Relaxed surfaces of VNbSe6 (Pm)

Miller indices refer to the conventional cell with roughly a = 5.2 Å, b = 3.5 Å, c = 9.3 Å, beta = 97.5°. A slab's termination, or an adsorbate's site, needn't be the most stable one. Unless it was free, the lattice is the bulk crystal's, which may come from another functional.

A (10-1) slab (6 Nb, 36 Se and 6 V atoms), relaxed in r2SCAN+rVV10 with the first 16 atoms held:
48
Lattice="6.9967 0 0 -3.4983 10.0476 0 0 0 27.0766" pbc="T T F"
Se 0 2.005 12.173
Se 3.498 2.005 12.173
Se 0 5.724 12.398
Se 3.498 5.724 12.398
Se -1.749 9.169 12.479
Se 1.749 9.169 12.479
Nb 1.749 3.821 12.955
Nb 5.247 3.821 12.955
V 0 0.047 14.163
V 3.498 0.047 14.163
Se 0 4.742 14.722
Se 3.498 4.742 14.722
Se -1.749 8.249 14.66
Se 1.749 8.249 14.66
Se 1.749 1.764 14.903
Se 5.247 1.764 14.903
Se 0 7.189 6.988
Se 3.498 7.189 6.988
Se 0 4.014 7.529
Se 3.498 4.014 7.529
Se 1.749 1.286 7.666
Se 5.247 1.286 7.666
Nb -1.749 5.837 8.304
Nb 1.749 5.837 8.304
V 0 2.12 9.386
V 3.498 2.12 9.386
Se 1.749 0.193 9.667
Se 5.247 0.193 9.667
Se 0 6.757 10.028
Se 3.498 6.757 10.028
Se 1.749 3.783 10.201
Se 5.247 3.783 10.201
Se 0 9.942 16.831
Se 3.498 9.942 16.831
Se 0 3.632 17.391
Se 3.498 3.632 17.391
Se -1.749 6.771 17.379
Se 1.749 6.771 17.379
Nb 1.749 1.656 17.708
Nb 5.247 1.656 17.708
V 0 8.15 18.71
V 3.498 8.15 18.71
Se 0 2.495 19.489
Se 3.498 2.495 19.489
Se -1.749 9.765 19.616
Se 1.749 9.765 19.616
Se -1.749 6.512 19.689
Se 1.749 6.512 19.689

A (001) slab (4 Nb, 24 Se and 4 V atoms), relaxed in r2SCAN+rVV10 with the first 12 atoms held:
32
Lattice="6.2756 0 0 -2.3753 5.8087 0 0 0 30.0542" pbc="T T F"
Nb -0.616 2.52 11.894
Nb 1.334 5.425 11.894
Se 5.729 0.367 13.439
Se 3.634 1.774 13.42
Se 1.403 3.272 13.439
Se -0.692 4.678 13.42
Se 1.587 1.041 16.615
Se -0.773 2.626 16.634
Se 3.537 3.946 16.615
Se 1.177 5.53 16.634
V 3.541 1.836 18.132
V -0.784 4.74 18.132
Se 2.515 0.418 7.389
Se 0.578 1.719 7.39
Se 4.465 3.323 7.389
Se 2.528 4.623 7.39
V 2.523 2.52 8.915
V -1.803 5.424 8.915
Se 4.685 1.068 9.914
Se 0.36 3.972 9.914
Se 1.547 1.068 10.779
Se 3.497 3.973 10.779
Se 5.702 0.385 19.142
Se 1.377 3.289 19.142
Se 2.564 0.385 20
Se 4.515 3.289 20
Nb 0.402 1.837 21.117
Nb 2.352 4.741 21.117
Se 4.654 1.089 22.658
Se 2.424 2.586 22.659
Se 0.329 3.993 22.658
Se -1.901 5.49 22.659

A (10-2) slab (6 Nb, 36 Se and 6 V atoms), relaxed in r2SCAN+rVV10 with the first 20 atoms held:
48
Lattice="6.9967 0 0 0 13.0229 0 0 0 26.312" pbc="T T F"
Se 1.749 4.298 11.081
Se 5.247 4.298 11.081
Se 0 12.38 11.541
Se 3.498 12.38 11.541
Se 0 7.092 11.855
Se 3.498 7.092 11.855
Se 1.749 2.641 12.771
Se 5.247 2.641 12.771
V 0 4.541 12.987
V 3.498 4.541 12.987
Nb 1.749 8.495 13.25
Nb 5.247 8.495 13.25
Se 0 10.469 13.43
Se 3.498 10.469 13.43
Se 1.749 5.865 14.305
Se 5.247 5.865 14.305
Se 1.749 0.621 14.771
Se 5.247 0.621 14.771
Se 0 8.702 15.231
Se 3.498 8.702 15.231
Se 1.749 8.1 7.415
Se 5.247 8.1 7.415
Se 0 10.674 8.258
Se 3.498 10.674 8.258
Se 0 0.813 8.832
Se 3.498 0.813 8.832
Se 1.749 6.343 8.877
Se 5.247 6.343 8.877
V 0 8.24 9.315
V 3.498 8.24 9.315
Nb 1.749 12.117 9.615
Nb 5.247 12.117 9.615
Se 1.749 9.498 10.674
Se 5.247 9.498 10.674
Se 0 3.523 15.462
Se 3.498 3.523 15.462
V 0 1.209 16.559
V 3.498 1.209 16.559
Se 1.749 12.352 16.733
Se 5.247 12.352 16.733
Nb 1.749 4.837 16.915
Nb 5.247 4.837 16.915
Se 0 6.805 17.352
Se 3.498 6.805 17.352
Se 1.749 2.346 18.011
Se 5.247 2.346 18.011
Se 0 4.967 18.881
Se 3.498 4.967 18.881

A (101) slab (6 Nb, 36 Se and 6 V atoms), relaxed in r2SCAN+rVV10 with the first 16 atoms held:
48
Lattice="6.9967 0 0 3.4983 11.2491 0 0 0 26.6404" pbc="T T F"
Se 3.498 2.843 11.662
Se 6.997 2.843 11.662
Se 5.247 11.157 12.076
Se 8.746 11.157 12.076
Se 5.247 7.706 13.048
Se 8.746 7.706 13.048
V 3.498 9.625 13.147
V 6.997 9.625 13.147
Nb 1.749 2.316 13.574
Nb 5.247 2.316 13.574
Se 3.498 4.303 13.72
Se 6.997 4.303 13.72
Se 3.498 0.695 14.708
Se 6.997 0.695 14.708
Se 5.247 9.077 14.978
Se 8.746 9.077 14.978
Se 3.498 10.988 7.429
Se 6.997 10.988 7.429
Se 5.247 8.257 7.848
Se 8.746 8.257 7.848
Se 1.749 5.048 8.408
Se 5.247 5.048 8.408
V 3.498 6.849 9.05
V 6.997 6.849 9.05
Se 3.498 1.297 9.238
Se 6.997 1.297 9.238
Nb 5.247 10.529 9.347
Nb 8.746 10.529 9.347
Se 5.247 5.768 10.615
Se 8.746 5.768 10.615
Se 3.498 8.967 10.551
Se 6.997 8.967 10.551
Se 3.498 5.773 15.848
Se 6.997 5.773 15.848
Se 1.749 2.833 16.277
Se 5.247 2.833 16.277
V 3.498 1.367 17.409
V 6.997 1.367 17.409
Se 5.247 10.665 17.53
Se 8.746 10.665 17.53
Nb 1.749 5.227 17.719
Nb 5.247 5.227 17.719
Se 3.498 6.826 18.725
Se 6.997 6.826 18.725
Se 3.498 3.601 18.849
Se 6.997 3.601 18.849
Se 1.749 0.911 19.257
Se 5.247 0.911 19.257

A (100) slab (6 Nb, 36 Se and 6 V atoms), relaxed in r2SCAN+rVV10 with the first 16 atoms held:
48
Lattice="6.9967 0 0 0 9.3061 0 0 0 29.3087" pbc="T T F"
Se 1.749 2.381 12.555
Se 5.247 2.381 12.555
Se 1.749 5.893 13.276
Se 5.247 5.893 13.276
V 0 4.041 13.523
V 3.498 4.041 13.523
Se 0 8.691 14.256
Se 3.498 8.691 14.256
Se 1.749 2.713 14.898
Se 5.247 2.713 14.898
Nb 1.749 7.345 15.712
Nb 5.247 7.345 15.712
Se 0 5.384 15.975
Se 3.498 5.384 15.975
Se 0 9.043 16.754
Se 3.498 9.043 16.754
Se 1.749 2.162 7.184
Se 5.247 2.162 7.184
Se 1.749 5.25 8.183
Se 5.247 5.25 8.183
V 0 3.447 8.594
V 3.498 3.447 8.594
Se 0 7.835 9.071
Se 3.498 7.835 9.071
Se 1.749 1.753 9.468
Se 5.247 1.753 9.468
Nb 1.749 6.566 10.562
Nb 5.247 6.566 10.562
Se 0 4.625 10.913
Se 3.498 4.625 10.913
Se 0 8.39 11.402
Se 3.498 8.39 11.402
Se 1.749 2.976 17.874
Se 5.247 2.976 17.874
Se 1.749 6.558 18.35
Se 5.247 6.558 18.35
V 0 4.738 18.68
V 3.498 4.738 18.68
Se 0 0.042 19.332
Se 3.498 0.042 19.332
Se 1.749 3.464 20.105
Se 5.247 3.464 20.105
Nb 1.749 7.996 20.735
Nb 5.247 7.996 20.735
Se 0 6.03 20.989
Se 3.498 6.03 20.989
Se 0 8.929 22.37
Se 3.498 8.929 22.37

A (10-3) slab (8 Nb, 48 Se and 8 V atoms), relaxed in r2SCAN+rVV10 with the first 32 atoms held:
64
Lattice="6.9967 0 0 -3.4983 17.1034 0 0 0 28.2136" pbc="T T F"
Se 1.749 7.04 11.493
Se 5.247 7.04 11.493
Se 0 11.583 11.559
Se 3.498 11.583 11.559
V 0 8.848 12.114
V 3.498 8.848 12.114
Se 0 16.814 12.393
Se 3.498 16.814 12.393
Se 1.749 4.635 13.01
Se 5.247 4.635 13.01
Nb -1.749 12.652 13.223
Nb 1.749 12.652 13.223
Se -1.749 9.857 13.687
Se 1.749 9.857 13.687
Se 0 14.541 13.826
Se 3.498 14.541 13.826
Se 1.749 2.652 14.303
Se 5.247 2.652 14.303
Se 0 7.196 14.369
Se 3.498 7.196 14.369
V 0 4.461 14.924
V 3.498 4.461 14.924
Se 0 12.427 15.203
Se 3.498 12.427 15.203
Se 1.749 0.248 15.82
Se 5.247 0.248 15.82
Nb 1.749 8.265 16.034
Nb 5.247 8.265 16.034
Se 1.749 5.469 16.497
Se 5.247 5.469 16.497
Se 0 10.154 16.636
Se 3.498 10.154 16.636
Se -1.749 13.499 7.427
Se 1.749 13.499 7.427
Se -1.749 11.486 8.511
Se 1.749 11.486 8.511
Se 0 15.849 8.809
Se 3.498 15.849 8.809
V 0 13.247 9.321
V 3.498 13.247 9.321
Se 0 1.708 10.167
Se 3.498 1.708 10.167
Se -1.749 8.973 10.211
Se 1.749 8.973 10.211
Nb -1.749 16.939 10.456
Nb 1.749 16.939 10.456
Se -1.749 14.179 10.921
Se 1.749 14.179 10.921
Se 0 2.925 17.118
Se 3.498 2.925 17.118
Se -1.749 15.656 17.463
Se 1.749 15.656 17.463
V 0 0.423 17.696
V 3.498 0.423 17.696
Se 0 8.071 17.994
Se 3.498 8.071 17.994
Nb 1.749 3.886 18.818
Nb 5.247 3.886 18.818
Se 1.749 1.22 19.365
Se 5.247 1.22 19.365
Se 0 5.71 19.7
Se 3.498 5.71 19.7
Se 0 3.591 20.764
Se 3.498 3.591 20.764

A (102) slab (8 Nb, 48 Se and 8 V atoms), relaxed in r2SCAN+rVV10 with the first 32 atoms held:
64
Lattice="6.9967 0 0 0 14.8584 0 0 0 29.1016" pbc="T T F"
Se 1.749 1.999 11.865
Se 5.247 1.999 11.865
Se 1.749 11.615 12.008
Se 5.247 11.615 12.008
Se 0 6.681 12.176
Se 3.498 6.681 12.176
Nb 1.749 4.735 12.607
Nb 5.247 4.735 12.607
V 0 0.839 13.331
V 3.498 0.839 13.331
Se 1.749 13.831 13.788
Se 5.247 13.831 13.788
Se 0 8.775 13.859
Se 3.498 8.775 13.859
Se 0 3.509 14.159
Se 3.498 3.509 14.159
Se 1.749 6.083 15.1
Se 5.247 6.083 15.1
Se 1.749 0.841 15.242
Se 5.247 0.841 15.242
Se 0 10.765 15.411
Se 3.498 10.765 15.411
Nb 1.749 8.82 15.842
Nb 5.247 8.82 15.842
V 0 4.923 16.565
V 3.498 4.923 16.565
Se 1.749 3.057 17.023
Se 5.247 3.057 17.023
Se 0 12.859 17.094
Se 3.498 12.859 17.094
Se 0 7.593 17.394
Se 3.498 7.593 17.394
Se 0 0.557 7.43
Se 3.498 0.557 7.43
Se 1.749 12.915 8.581
Se 5.247 12.915 8.581
Se 0 2.558 8.698
Se 3.498 2.558 8.698
Nb 1.749 0.654 9.398
Nb 5.247 0.654 9.398
Se 1.749 10.071 10.22
Se 5.247 10.071 10.22
V 0 11.958 10.164
V 3.498 11.958 10.164
Se 0 4.742 10.635
Se 3.498 4.742 10.635
Se 0 14.388 10.994
Se 3.498 14.388 10.994
Se 1.749 10.106 18.286
Se 5.247 10.106 18.286
Se 1.749 4.865 18.471
Se 5.247 4.865 18.471
Nb 1.749 12.8 19.03
Nb 5.247 12.8 19.03
Se 0 14.642 19.488
Se 3.498 14.642 19.488
V 0 9.02 19.787
V 3.498 9.02 19.787
Se 1.749 7.187 20.418
Se 5.247 7.187 20.418
Se 0 11.557 20.563
Se 3.498 11.557 20.563
Se 1.749 9.082 21.697
Se 5.247 9.082 21.697
